Relaxed structures from a DFT study of interstitial Ni at the Si core of the basal 30° Shockley partial in SiC (P63mc)

They can include metastable forms and reference structures, such as a clean host or a free molecule. Learned potentials proposed many of the starting structures, and made any amorphous part.

The defect in the dipole's cell (C448NiSi448, charge +1, net moment 1 μB), relaxed in r2SCAN:
897
Lattice="19.1785 -20.1684 -0.681 18.2296 20.1684 0.7312 0 0 12.3107" pbc="T T T"
Si 11.868 0.265 0.046
Si 20.813 -2.201 0.131
C 15.395 -0.33 0.087
C 17.269 -17.957 0.192
Si 20.835 -17.333 0.196
C 20.886 -15.443 0.249
C 20.896 -5.355 0.241
Si 19.103 -4.73 0.229
C 19.051 -2.834 0.158
C 24.431 -2.802 0.184
Si 15.491 -2.219 0.193
Si 26.205 -2.145 0.186
C 15.552 -15.434 0.286
Si 19.114 -14.809 0.26
C 19.14 -12.914 0.291
C 24.501 -12.929 0.314
Si 15.586 -12.286 0.325
Si 20.925 -12.291 0.292
C 15.593 -10.403 0.325
C 20.932 -10.399 0.302
Si 17.369 -9.772 0.302
Si 22.713 -9.767 0.323
C 17.362 -7.879 0.284
C 22.705 -7.864 0.316
Si 15.582 -7.26 0.299
Si 20.917 -7.247 0.283
C 15.563 -5.375 0.272
Si 13.782 -4.755 0.311
Si 24.471 -4.703 0.276
C 13.742 -2.862 0.276
Si 10.249 -2.317 0.337
C 13.805 -12.901 0.364
C 10.257 -10.386 0.427
C 26.288 -10.407 0.384
Si 12.037 -9.77 0.376
C 12.033 -7.89 0.356
Si 10.253 -7.282 0.417
Si 26.283 -7.222 0.389
C 10.249 -5.412 0.421
C 26.279 -5.309 0.354
Si 28.071 -9.775 0.451
C 28.066 -7.861 0.477
Si 8.479 -4.783 0.496
Si 29.897 -4.71 0.542
C 8.486 -2.905 0.535
C 31.674 -5.355 0.597
C 29.938 -2.807 0.606
Si 8.666 0.247 0.592
C 3.219 -2.844 0.666
Si 4.998 -2.221 0.65
Si 31.754 -2.198 0.693
C 5.072 -0.327 0.749
C 31.868 -0.299 0.846
Si 3.325 0.312 0.777
Si 35.425 0.321 0.838
Si 30.136 0.348 0.913
C 3.424 2.202 0.874
Si 7.05 2.786 0.938
C 8.847 2.114 0.989
C 30.194 2.243 1.029
Si 33.742 2.848 0.962
C 7.09 4.684 0.996
Si 5.303 5.336 0.964
Si 7.112 7.856 1.04
Si 28.483 3.004 1.123
Si 10.698 5.294 1.122
Si 32.02 5.379 1.069
C 10.69 7.209 1.124
C 28.492 4.847 1.156
Si 26.707 5.433 1.237
C 26.708 7.305 1.23
Si 12.473 7.849 1.206
Si 28.488 7.913 1.171
C 12.465 9.75 1.216
Si 24.926 10.404 1.227
C 24.928 12.283 1.223
Si 12.474 12.916 1.248
C 24.998 2.258 1.309
C 12.498 4.682 1.258
C 23.181 4.756 1.321
Si 16.077 5.348 1.327
Si 21.401 5.376 1.341
C 16.053 7.244 1.283
C 21.383 7.266 1.309
Si 17.828 7.875 1.304
Si 23.152 7.902 1.283
C 17.818 9.764 1.292
C 23.149 9.779 1.265
Si 14.25 10.386 1.262
Si 19.597 10.399 1.292
C 14.254 12.288 1.282
C 19.604 12.292 1.299
Si 17.829 12.913 1.308
Si 23.158 12.911 1.269
C 17.853 14.804 1.34
C 23.174 14.793 1.301
Si 16.084 15.435 1.339
Si 21.41 15.431 1.337
Si 25.068 0.364 1.415
C 14.341 2.189 1.422
C 19.706 2.216 1.427
Si 12.524 2.784 1.354
Si 17.916 2.837 1.426
Si 23.217 2.871 1.369
C 17.866 4.725 1.358
C 16.134 17.332 1.4
Si 17.925 17.963 1.417
C 23.348 -0.297 1.529
Si 19.803 0.321 1.534
C 18.003 19.858 1.495
C 18.059 -0.322 1.574
Si 14.451 0.298 1.6
C 19.93 -17.96 1.721
Si 18.168 -17.328 1.74
C 16.394 -2.846 1.732
C 21.727 -2.824 1.693
Si 18.148 -2.21 1.686
Si 23.491 -2.185 1.682
C 12.663 -0.352 1.694
C 18.215 -15.44 1.794
Si 16.448 -14.804 1.824
Si 21.792 -14.816 1.798
C 21.818 -12.917 1.828
Si 18.252 -12.29 1.835
C 18.26 -10.402 1.84
Si 20.038 -9.769 1.838
C 14.695 -7.879 1.847
C 20.03 -7.873 1.824
Si 18.247 -7.253 1.816
C 18.225 -5.365 1.78
C 23.58 -5.34 1.817
Si 16.44 -4.739 1.792
Si 21.779 -4.722 1.774
C 27.202 -2.743 1.801
Si 12.828 -2.234 1.807
C 16.471 -12.912 1.855
Si 12.925 -12.27 1.914
Si 23.606 -12.297 1.85
C 12.928 -10.395 1.906
C 23.609 -10.399 1.868
Si 14.703 -9.769 1.867
Si 25.393 -9.767 1.913
C 25.387 -7.853 1.919
Si 12.914 -7.264 1.883
Si 23.595 -7.238 1.859
C 12.894 -5.378 1.867
Si 11.114 -4.756 1.944
Si 27.19 -4.677 1.895
Si 9.364 -9.769 1.974
C 9.362 -7.896 1.962
Si 7.589 -7.273 2.022
Si 28.967 -7.236 2.033
C 7.598 -5.399 2.045
C 11.067 -2.831 1.951
C 28.977 -5.327 2.05
Si 5.838 -4.749 2.105
Si 7.665 -2.258 2.117
Si 29.048 -2.186 2.146
Si 32.586 -4.73 2.159
C 5.876 -2.856 2.164
C 32.636 -2.83 2.227
Si 2.349 -2.209 2.216
C 7.826 -0.367 2.195
Si 34.437 -2.204 2.266
C 2.419 -0.314 2.294
Si 0.668 0.318 2.317
Si 6.025 0.287 2.277
Si 27.627 0.642 2.263
C 34.524 -0.307 2.364
Si 32.773 0.331 2.4
C 6.125 2.174 2.445
Si 4.344 2.819 2.43
C 29.243 -0.304 2.49
C 32.844 2.22 2.496
C 4.394 4.712 2.488
Si 9.78 2.725 2.619
Si 31.096 2.869 2.565
C 9.791 4.644 2.625
C 31.124 4.753 2.614
Si 8.001 5.306 2.559
C 8.008 7.219 2.584
C 27.615 2.418 2.687
Si 29.372 5.429 2.692
C 29.377 7.302 2.703
Si 9.793 7.844 2.653
C 9.787 9.751 2.679
Si 11.57 10.386 2.745
Si 25.841 2.939 2.818
C 25.822 4.804 2.796
Si 13.395 5.327 2.799
Si 24.049 5.407 2.844
C 13.376 7.229 2.76
C 18.721 7.255 2.85
C 24.041 7.288 2.82
Si 15.155 7.863 2.81
Si 20.492 7.886 2.845
Si 25.816 7.911 2.776
C 15.145 9.756 2.806
C 20.486 9.771 2.829
C 25.815 9.782 2.758
Si 16.926 10.392 2.829
Si 22.261 10.405 2.809
C 11.571 12.295 2.772
C 16.933 12.289 2.842
C 22.268 12.292 2.811
Si 15.155 12.911 2.831
Si 20.496 12.915 2.839
C 11.607 2.135 2.896
C 22.357 2.231 2.929
Si 15.238 2.823 2.95
C 15.191 4.712 2.867
C 20.527 4.737 2.893
Si 18.744 5.361 2.889
C 15.18 14.805 2.862
C 20.517 14.802 2.87
Si 18.75 15.435 2.888
C 18.795 17.329 2.946
C 26.022 -0.261 2.98
Si 22.438 0.338 3.044
C 17.038 2.205 2.975
Si 20.573 2.85 2.952
C 15.404 -0.335 3.131
C 20.698 -0.312 3.092
Si 17.148 0.31 3.088
C 19.049 -2.835 3.239
Si 20.81 -2.2 3.213
Si 26.193 -2.174 3.239
C 17.269 -17.957 3.27
Si 20.837 -17.334 3.272
C 20.887 -15.443 3.327
Si 19.114 -14.809 3.337
C 15.563 -5.375 3.346
C 20.895 -5.355 3.321
Si 19.102 -4.73 3.308
C 13.743 -2.866 3.333
C 24.426 -2.804 3.261
Si 15.491 -2.222 3.258
Si 11.791 0.254 3.295
C 15.552 -15.434 3.363
C 13.806 -12.902 3.441
C 19.14 -12.914 3.368
C 24.499 -12.926 3.391
Si 15.586 -12.286 3.401
Si 20.925 -12.292 3.369
C 15.593 -10.403 3.4
C 20.932 -10.4 3.38
Si 17.37 -9.772 3.379
Si 22.713 -9.768 3.401
C 12.034 -7.89 3.433
C 17.362 -7.879 3.36
C 22.705 -7.865 3.395
Si 15.583 -7.26 3.376
Si 20.917 -7.247 3.362
C 26.282 -5.306 3.432
Si 13.783 -4.757 3.384
Si 24.47 -4.709 3.355
C 10.256 -10.385 3.505
C 26.288 -10.407 3.462
Si 12.037 -9.77 3.451
Si 28.071 -9.776 3.528
Si 10.253 -7.284 3.485
Si 26.284 -7.223 3.467
C 10.248 -5.414 3.492
C 28.067 -7.861 3.554
Si 8.476 -4.789 3.584
Si 29.904 -4.722 3.623
C 8.474 -2.916 3.646
Si 10.229 -2.316 3.598
C 31.679 -5.36 3.675
C 3.22 -2.844 3.738
C 29.952 -2.825 3.693
Si 5 -2.221 3.72
Si 31.763 -2.198 3.773
C 5.082 -0.327 3.792
Si 3.329 0.311 3.835
Si 8.593 0.262 3.841
C 31.878 -0.299 3.93
Si 35.426 0.321 3.916
C 3.427 2.201 3.948
Si 30.153 0.369 4.013
Si 7.036 2.801 4.023
Si 33.742 2.848 4.039
Si 5.299 5.341 4.043
C 8.812 2.138 4.085
C 30.205 2.245 4.111
C 7.082 4.694 4.075
Si 32.02 5.379 4.147
Si 7.111 7.856 4.118
C 10.217 -0.506 4.16
Ni 27.682 -0.523 4.167
Si 28.476 2.941 4.226
C 28.487 4.81 4.243
Si 10.7 5.294 4.196
C 10.691 7.209 4.2
Si 28.487 7.914 4.25
C 12.503 4.687 4.329
Si 26.711 5.425 4.317
C 26.709 7.3 4.308
Si 12.474 7.848 4.283
C 12.466 9.749 4.294
C 23.149 9.78 4.343
Si 14.25 10.384 4.339
Si 24.926 10.405 4.304
C 24.929 12.284 4.299
Si 12.477 12.912 4.326
Si 23.158 12.911 4.345
C 24.999 2.267 4.387
Si 12.537 2.795 4.425
Si 23.218 2.873 4.446
C 17.864 4.724 4.436
C 23.181 4.757 4.398
Si 16.075 5.347 4.405
Si 21.401 5.377 4.419
C 16.052 7.243 4.361
C 21.383 7.267 4.386
Si 17.827 7.875 4.382
Si 23.152 7.902 4.361
C 17.818 9.764 4.37
Si 19.597 10.399 4.37
C 14.256 12.286 4.36
C 19.604 12.292 4.377
Si 17.829 12.913 4.386
C 17.854 14.803 4.418
C 23.174 14.793 4.374
Si 16.084 15.435 4.417
Si 21.41 15.432 4.412
Si 25.072 0.382 4.498
C 14.358 2.19 4.494
C 19.704 2.215 4.506
Si 17.913 2.835 4.505
C 16.133 17.332 4.478
Si 17.925 17.962 4.496
C 23.348 -0.292 4.591
Si 19.793 0.32 4.614
C 18.003 19.858 4.575
C 18.041 -0.321 4.655
Si 14.536 0.297 4.662
C 19.933 -17.961 4.798
Si 18.169 -17.33 4.817
C 16.383 -2.843 4.811
C 21.731 -2.823 4.771
Si 18.141 -2.21 4.764
Si 23.495 -2.179 4.766
C 12.847 -0.367 4.751
C 18.215 -15.44 4.871
Si 16.448 -14.804 4.902
Si 21.789 -14.813 4.876
C 16.47 -12.912 4.933
C 21.817 -12.915 4.906
Si 18.252 -12.29 4.912
Si 23.606 -12.297 4.929
C 18.259 -10.402 4.917
C 23.609 -10.399 4.947
Si 14.708 -9.775 4.944
Si 20.038 -9.77 4.916
C 14.706 -7.892 4.924
C 20.029 -7.873 4.902
Si 18.245 -7.253 4.894
Si 23.596 -7.238 4.938
C 12.928 -5.417 4.944
C 18.222 -5.364 4.858
C 23.581 -5.341 4.895
Si 16.435 -4.737 4.871
Si 21.78 -4.721 4.852
C 27.201 -2.744 4.91
Si 12.873 -2.261 4.881
Si 12.925 -12.269 4.99
C 12.929 -10.394 4.984
Si 25.393 -9.766 4.991
C 9.365 -7.888 5.04
C 25.388 -7.852 4.997
Si 12.93 -7.284 4.961
Si 11.154 -4.836 5.018
Si 27.193 -4.682 4.978
C 11.168 -3.007 5.02
Si 9.365 -9.766 5.053
Si 7.588 -7.275 5.101
Si 28.968 -7.238 5.112
C 7.59 -5.403 5.125
C 28.979 -5.33 5.13
Si 5.828 -4.755 5.184
Si 32.588 -4.732 5.238
C 5.843 -2.869 5.243
Si 7.602 -2.25 5.199
Si 29.075 -2.215 5.244
C 32.639 -2.832 5.307
Si 2.356 -2.209 5.294
Si 34.439 -2.204 5.345
C 7.614 -0.357 5.296
C 2.437 -0.314 5.37
C 34.529 -0.308 5.443
Si 0.676 0.317 5.394
Si 5.928 0.303 5.369
C 29.195 -0.285 5.526
Si 32.783 0.332 5.476
C 6.1 2.188 5.525
Si 4.333 2.83 5.51
C 32.848 2.22 5.574
Si 31.101 2.871 5.644
C 4.387 4.719 5.566
Si 8.002 5.307 5.636
Si 9.799 2.738 5.687
C 9.797 4.651 5.702
C 31.126 4.755 5.692
C 8.008 7.219 5.662
Si 9.793 7.844 5.73
C 27.596 2.4 5.788
Si 29.373 5.431 5.762
C 13.374 7.226 5.839
C 29.378 7.303 5.777
C 9.788 9.751 5.757
C 25.816 9.783 5.835
Si 11.571 10.385 5.823
C 10.244 -0.515 5.9
Si 25.833 2.942 5.9
C 15.19 4.711 5.948
C 25.821 4.805 5.876
Si 13.393 5.323 5.88
Si 24.048 5.407 5.922
C 18.722 7.255 5.927
C 24.041 7.288 5.898
Si 15.154 7.862 5.889
Si 20.493 7.886 5.923
Si 25.816 7.911 5.853
C 15.145 9.755 5.884
C 20.486 9.771 5.907
Si 16.926 10.392 5.907
Si 22.262 10.405 5.887
C 11.572 12.294 5.85
C 16.933 12.289 5.92
C 22.269 12.293 5.889
Si 15.156 12.91 5.909
Si 20.496 12.916 5.917
C 15.181 14.803 5.941
C 20.518 14.803 5.948
C 25.958 -0.291 6.034
C 11.638 2.153 5.956
C 22.36 2.231 6.006
Si 15.235 2.822 6.03
Si 20.575 2.849 6.029
C 20.528 4.736 5.97
Si 18.744 5.361 5.967
Si 18.752 15.435 5.966
C 18.798 17.33 6.024
Si 22.446 0.338 6.117
C 17.036 2.206 6.057
C 15.395 -0.33 6.242
C 20.704 -0.312 6.167
Si 11.868 0.265 6.202
Si 17.143 0.311 6.186
Si 27.589 0.611 6.204
C 17.269 -17.958 6.348
C 19.051 -2.835 6.314
C 24.429 -2.804 6.341
Si 15.49 -2.219 6.349
Si 20.813 -2.201 6.29
Si 20.835 -17.333 6.351
C 15.552 -15.434 6.441
C 20.886 -15.443 6.405
Si 19.114 -14.809 6.416
C 19.14 -12.914 6.446
Si 20.925 -12.291 6.447
C 17.362 -7.879 6.44
Si 20.917 -7.247 6.439
C 15.562 -5.375 6.427
C 20.896 -5.355 6.398
Si 19.103 -4.73 6.385
Si 24.471 -4.704 6.433
C 13.742 -2.862 6.431
Si 26.203 -2.157 6.368
C 13.806 -12.901 6.519
C 24.501 -12.929 6.469
Si 15.586 -12.286 6.48
C 15.593 -10.403 6.48
C 20.932 -10.399 6.458
C 26.288 -10.407 6.539
Si 12.037 -9.77 6.531
Si 17.369 -9.772 6.457
Si 22.713 -9.767 6.479
C 12.033 -7.89 6.511
C 22.705 -7.864 6.473
Si 15.582 -7.26 6.454
Si 26.285 -7.221 6.547
C 26.282 -5.303 6.512
Si 13.782 -4.755 6.467
Si 10.25 -2.317 6.492
C 10.257 -10.386 6.582
Si 28.071 -9.775 6.606
C 28.067 -7.861 6.633
Si 10.253 -7.282 6.572
C 10.25 -5.412 6.577
Si 8.479 -4.783 6.651
Si 29.903 -4.722 6.708
C 8.486 -2.905 6.691
Si 8.666 0.247 6.747
C 31.678 -5.359 6.754
C 3.219 -2.845 6.822
C 29.956 -2.824 6.782
Si 4.998 -2.221 6.806
Si 31.765 -2.199 6.852
C 5.072 -0.327 6.904
Si 3.325 0.312 6.933
C 31.873 -0.299 6.992
Si 35.424 0.321 6.995
C 3.424 2.202 7.029
Si 30.146 0.355 7.087
C 8.847 2.114 7.145
Si 7.05 2.786 7.093
Si 33.743 2.847 7.118
Si 5.303 5.336 7.12
C 30.2 2.247 7.184
C 7.09 4.684 7.151
Si 32.02 5.379 7.226
Si 7.112 7.856 7.196
Si 28.486 2.997 7.307
C 28.492 4.842 7.321
Si 10.698 5.294 7.277
C 10.69 7.209 7.279
Si 28.488 7.912 7.327
C 12.498 4.682 7.414
Si 26.709 5.431 7.395
C 16.053 7.244 7.439
C 26.708 7.303 7.386
Si 12.473 7.849 7.361
Si 23.152 7.901 7.439
C 12.466 9.75 7.372
C 17.818 9.764 7.448
C 23.149 9.779 7.421
Si 14.25 10.385 7.417
Si 19.597 10.399 7.448
Si 24.926 10.403 7.383
C 14.256 12.286 7.438
C 24.928 12.283 7.378
Si 12.476 12.913 7.404
Si 23.158 12.911 7.425
C 25 2.254 7.468
Si 12.524 2.784 7.509
Si 23.22 2.869 7.526
C 17.866 4.725 7.513
C 23.183 4.754 7.476
Si 16.076 5.348 7.483
Si 21.402 5.375 7.497
C 21.384 7.265 7.464
Si 17.828 7.875 7.459
C 19.604 12.292 7.455
Si 17.829 12.913 7.464
C 17.853 14.803 7.495
C 23.174 14.793 7.456
Si 16.084 15.435 7.495
Si 21.41 15.431 7.493
Si 25.068 0.359 7.597
C 14.341 2.189 7.578
C 19.706 2.216 7.583
Si 17.916 2.837 7.582
C 16.133 17.332 7.557
Si 17.925 17.963 7.573
C 18.058 -0.322 7.73
C 23.344 -0.298 7.679
Si 19.802 0.321 7.691
C 18.002 19.858 7.652
Si 18.148 -2.21 7.841
Si 23.496 -2.185 7.846
C 12.663 -0.352 7.85
Si 14.451 0.298 7.756
C 19.93 -17.96 7.876
Si 18.168 -17.329 7.896
C 18.215 -15.44 7.949
C 18.225 -5.365 7.936
Si 16.44 -4.739 7.948
Si 21.78 -4.721 7.931
C 16.393 -2.846 7.887
C 21.729 -2.823 7.85
Si 16.448 -14.804 7.98
Si 21.792 -14.816 7.953
C 16.471 -12.913 8.01
C 21.818 -12.917 7.984
Si 18.252 -12.29 7.99
Si 23.606 -12.297 8.006
C 18.26 -10.402 7.995
C 23.609 -10.399 8.024
Si 14.703 -9.769 8.022
Si 20.038 -9.769 7.994
C 14.695 -7.879 8.002
C 20.03 -7.873 7.98
Si 12.914 -7.264 8.038
Si 18.247 -7.253 7.972
Si 23.596 -7.236 8.016
C 12.894 -5.378 8.022
C 23.582 -5.337 7.974
C 27.208 -2.726 7.974
Si 12.828 -2.234 7.963
Si 12.926 -12.269 8.069
C 12.929 -10.394 8.062
Si 9.364 -9.769 8.13
Si 25.393 -9.766 8.069
C 9.362 -7.895 8.117
C 25.387 -7.851 8.075
Si 11.114 -4.756 8.099
Si 27.193 -4.665 8.06
C 11.067 -2.831 8.106
Si 7.589 -7.273 8.177
Si 28.966 -7.235 8.191
C 7.598 -5.399 8.2
C 28.975 -5.327 8.21
Si 5.838 -4.748 8.261
Si 32.586 -4.728 8.318
C 5.876 -2.856 8.319
Si 7.665 -2.258 8.272
Si 29.052 -2.167 8.308
C 32.636 -2.828 8.388
Si 2.348 -2.209 8.372
Si 34.437 -2.203 8.424
C 7.825 -0.367 8.351
C 2.418 -0.314 8.45
Si 6.025 0.287 8.433
C 34.519 -0.307 8.521
Si 0.667 0.318 8.473
Si 27.636 0.558 8.538
C 29.271 -0.294 8.618
Si 32.765 0.331 8.561
C 6.125 2.174 8.6
Si 4.344 2.819 8.585
C 4.394 4.712 8.643
C 32.845 2.219 8.652
Si 31.098 2.868 8.726
Si 8.001 5.306 8.714
C 8.008 7.219 8.74
Si 9.78 2.725 8.775
C 9.791 4.644 8.781
C 31.125 4.753 8.77
Si 29.374 5.433 8.85
Si 9.793 7.845 8.808
C 9.787 9.752 8.835
C 27.621 2.379 8.863
C 13.376 7.229 8.916
C 29.378 7.304 8.858
Si 25.816 7.91 8.932
C 25.815 9.781 8.913
Si 11.57 10.386 8.901
C 11.57 12.296 8.928
Si 25.85 2.927 8.98
C 15.191 4.712 9.023
C 20.527 4.736 9.048
C 25.827 4.796 8.952
Si 13.395 5.327 8.955
Si 18.744 5.361 9.045
Si 24.052 5.402 8.999
C 18.721 7.255 9.005
C 24.043 7.285 8.975
Si 15.155 7.863 8.966
Si 20.493 7.886 9.001
C 15.145 9.757 8.962
C 20.486 9.771 8.985
Si 16.926 10.392 8.984
Si 22.261 10.405 8.964
C 16.933 12.29 8.998
C 22.268 12.292 8.966
Si 15.155 12.911 8.987
Si 20.496 12.915 8.995
C 15.18 14.805 9.019
C 20.517 14.802 9.026
Si 18.75 15.435 9.044
C 26.054 -0.248 9.143
C 11.607 2.135 9.051
C 17.038 2.205 9.13
C 22.356 2.23 9.084
Si 15.238 2.823 9.105
Si 20.574 2.849 9.107
C 18.795 17.329 9.102
C 20.7 -0.312 9.247
Si 17.148 0.31 9.244
Si 22.442 0.337 9.201
C 15.404 -0.335 9.287
C 17.269 -17.958 9.426
Si 20.837 -17.334 9.427
C 19.05 -2.834 9.394
C 24.448 -2.789 9.416
Si 15.491 -2.222 9.414
Si 20.811 -2.2 9.368
Si 26.234 -2.125 9.437
C 15.553 -15.434 9.519
C 20.887 -15.443 9.482
Si 19.114 -14.809 9.493
C 19.141 -12.914 9.524
C 24.499 -12.926 9.547
Si 20.926 -12.291 9.524
C 20.932 -10.4 9.535
Si 17.37 -9.772 9.534
C 17.362 -7.879 9.516
Si 15.583 -7.26 9.531
Si 20.917 -7.247 9.517
C 15.563 -5.375 9.501
C 20.896 -5.355 9.476
Si 13.783 -4.757 9.539
Si 19.103 -4.73 9.463
Si 24.478 -4.695 9.51
C 13.743 -2.866 9.488
Si 11.791 0.254 9.45
C 13.807 -12.902 9.597
Si 15.586 -12.286 9.556
C 15.593 -10.403 9.555
C 26.288 -10.407 9.617
Si 12.037 -9.77 9.607
Si 22.713 -9.767 9.556
C 12.034 -7.89 9.589
C 22.705 -7.865 9.55
Si 10.253 -7.283 9.641
Si 26.285 -7.219 9.623
C 10.248 -5.414 9.647
C 26.282 -5.304 9.588
C 10.256 -10.384 9.66
Si 28.071 -9.775 9.684
C 28.066 -7.861 9.71
Si 8.476 -4.789 9.74
C 31.673 -5.354 9.831
Si 29.896 -4.708 9.783
C 8.474 -2.916 9.801
Si 10.229 -2.316 9.753
C 3.22 -2.844 9.893
C 29.937 -2.807 9.853
Si 5 -2.221 9.875
Si 31.752 -2.191 9.933
C 5.082 -0.327 9.947
Si 3.329 0.312 9.99
Si 8.593 0.262 9.996
C 31.861 -0.295 10.091
Si 35.423 0.321 10.073
C 3.427 2.201 10.104
Si 30.112 0.355 10.165
C 8.812 2.138 10.241
Si 7.036 2.801 10.178
Si 33.742 2.847 10.196
C 7.082 4.694 10.231
Si 5.299 5.341 10.198
C 10.218 -0.506 10.315
C 30.205 2.242 10.266
Si 32.021 5.378 10.303
Si 7.111 7.856 10.273
Si 28.48 2.946 10.379
C 28.488 4.814 10.397
Si 10.7 5.294 10.352
C 10.691 7.209 10.355
Si 12.473 7.848 10.439
Si 28.487 7.916 10.404
C 12.465 9.75 10.449
C 24.996 2.264 10.541
C 12.503 4.687 10.485
Si 26.712 5.425 10.472
C 16.052 7.244 10.517
C 21.384 7.266 10.542
C 26.71 7.301 10.463
Si 17.827 7.875 10.537
Si 23.152 7.901 10.516
C 17.818 9.764 10.525
C 23.149 9.779 10.498
Si 14.249 10.386 10.495
Si 19.596 10.399 10.525
Si 24.926 10.404 10.459
C 14.254 12.288 10.515
C 19.604 12.292 10.533
C 24.929 12.284 10.455
Si 12.474 12.917 10.482
Si 17.829 12.913 10.542
Si 23.158 12.911 10.5
C 23.174 14.793 10.529
Si 25.103 0.374 10.647
C 14.358 2.19 10.65
Si 12.537 2.795 10.581
Si 23.22 2.871 10.6
C 17.864 4.724 10.591
C 23.182 4.756 10.553
Si 16.075 5.347 10.561
Si 21.402 5.376 10.574
C 17.853 14.804 10.573
Si 16.084 15.435 10.573
Si 21.411 15.432 10.568
C 16.133 17.332 10.635
C 23.361 -0.29 10.741
C 19.704 2.215 10.661
Si 17.913 2.835 10.66
Si 17.924 17.963 10.652
C 18.001 19.858 10.731
C 18.042 -0.32 10.811
Si 14.536 0.297 10.818
Si 19.795 0.32 10.769
C 21.733 -2.821 10.925
Si 18.141 -2.209 10.919
Si 23.501 -2.177 10.915
C 12.847 -0.367 10.906
C 19.933 -17.961 10.953
Si 18.169 -17.329 10.973
C 18.215 -15.44 11.027
Si 21.789 -14.813 11.031
Si 18.245 -7.253 11.049
C 18.222 -5.364 11.013
C 23.582 -5.337 11.048
Si 16.435 -4.737 11.026
Si 21.782 -4.719 11.006
C 16.383 -2.842 10.966
C 27.198 -2.735 11.049
Si 12.873 -2.26 11.037
Si 16.448 -14.804 11.058
C 16.47 -12.912 11.088
C 21.817 -12.915 11.062
Si 12.926 -12.268 11.146
Si 18.252 -12.29 11.068
Si 23.606 -12.297 11.084
C 12.93 -10.393 11.139
C 18.259 -10.402 11.073
C 23.609 -10.399 11.102
Si 14.708 -9.774 11.1
Si 20.038 -9.77 11.071
Si 25.393 -9.766 11.146
C 14.706 -7.892 11.08
C 20.029 -7.873 11.057
Si 12.931 -7.284 11.116
Si 23.597 -7.236 11.091
C 12.928 -5.417 11.1
Si 27.189 -4.667 11.135
Si 9.365 -9.765 11.208
C 9.365 -7.887 11.196
C 25.387 -7.852 11.151
Si 11.154 -4.836 11.173
C 11.168 -3.007 11.176
Si 7.588 -7.275 11.256
Si 28.966 -7.234 11.267
C 7.59 -5.403 11.281
C 28.973 -5.326 11.285
Si 5.829 -4.755 11.339
Si 32.585 -4.728 11.393
C 5.843 -2.869 11.398
Si 7.602 -2.251 11.354
Si 2.356 -2.209 11.449
Si 29.022 -2.157 11.379
C 32.636 -2.83 11.462
Si 34.436 -2.203 11.5
C 7.614 -0.357 11.451
C 2.437 -0.314 11.525
Si 0.676 0.317 11.549
Si 5.928 0.303 11.524
C 34.523 -0.307 11.599
Si 32.773 0.331 11.63
C 29.163 -0.266 11.675
C 6.1 2.188 11.68
C 32.847 2.22 11.731
Si 4.333 2.831 11.665
C 4.387 4.719 11.721
Si 9.799 2.738 11.842
Si 31.099 2.867 11.796
C 31.126 4.753 11.848
Si 8.002 5.307 11.791
C 8.008 7.219 11.818
C 27.591 2.387 11.921
C 9.797 4.651 11.857
Si 29.376 5.436 11.914
C 29.379 7.306 11.931
Si 9.793 7.844 11.886
C 9.788 9.751 11.912
Si 25.834 2.941 12.047
C 25.821 4.805 12.03
Si 13.393 5.323 12.036
C 13.374 7.227 11.994
Si 15.154 7.863 12.044
Si 25.816 7.912 12.008
C 15.144 9.756 12.04
C 25.816 9.784 11.99
Si 11.57 10.387 11.979
Si 22.262 10.405 12.042
C 11.57 12.296 12.005
C 22.269 12.293 12.044
C 10.244 -0.515 12.055
C 11.638 2.153 12.111
C 15.19 4.711 12.103
C 20.528 4.736 12.125
Si 18.744 5.361 12.122
Si 24.048 5.407 12.076
C 18.722 7.255 12.082
C 24.041 7.288 12.053
Si 20.493 7.886 12.078
C 20.486 9.771 12.062
Si 16.926 10.392 12.062
C 16.932 12.289 12.075
Si 15.154 12.911 12.064
Si 20.496 12.916 12.072
C 15.18 14.805 12.096
C 20.519 14.803 12.103
Si 18.752 15.436 12.121
C 25.952 -0.284 12.193
Si 27.59 0.565 12.248
C 17.036 2.206 12.212
C 22.36 2.231 12.16
Si 15.235 2.822 12.186
Si 20.575 2.849 12.184
C 18.799 17.33 12.179
C 20.708 -0.312 12.322
Si 17.144 0.311 12.341
Si 22.453 0.338 12.267
